Relaxed structures: Pnma Sb2Se3(100) on Pnma Sb2S3(100)

1 cell of Sb2Se3(100) on 1 of Sb2S3(100), with [010] along [010]; the film is strained by −3.6% and −3.8% in the plane and +4.3% along its normal. The learned potential PET-MAD placed the film on the substrate, for up to three pairs of terminations. DFT then relaxed up to 6 Å on each side of the interface, with the rest of the substrate held and the rest of the film rigid, and the same atoms of each slab alone.

The strained slab of Pnma Sb2Se3(100) alone (16 Sb and 24 Se atoms), relaxed in r2SCAN+rVV10:
40
Lattice="3.8389 0 0 0 11.2201 0 0 0 38.4" pbc="T T F"
Se 0.961 2.018 7.028
Se 2.88 5.12 7.898
Sb 2.88 0.35 8.002
Sb 0.96 3.807 9.155
Se 0.962 9.536 9.271
Sb 2.88 7.385 10.243
Se 2.881 1.384 10.364
Se 0.961 5.864 11.368
Sb 0.961 10.685 11.596
Se 2.881 8.837 12.463
Se 0.967 3.221 13.432
Sb 2.889 5.013 14.261
Se 2.883 0.322 14.441
Se 0.971 6.944 15.471
Sb 0.965 1.717 15.678
Sb 2.892 9.171 16.437
Se 2.885 3.925 16.646
Se 0.974 10.54 17.691
Sb 0.969 5.871 17.867
Se 2.887 7.659 18.688
Se 0.97 2.042 19.684
Sb 2.89 0.257 20.524
Se 2.889 4.945 20.692
Se 0.966 9.539 21.731
Sb 0.967 3.551 21.926
Sb 2.885 7.317 22.704
Se 2.888 1.342 22.913
Se 0.963 5.935 23.942
Sb 0.966 10.617 24.12
Se 2.885 8.825 24.95
Se 0.967 3.221 25.947
Sb 2.886 5.06 26.82
Se 2.884 0.24 27.037
Se 0.974 6.972 28.037
Sb 0.965 1.764 28.176
Se 2.888 3.893 29.141
Sb 2.889 9.389 29.235
Sb 0.966 5.932 30.412
Se 0.969 10.704 30.494
Se 2.886 7.604 31.384
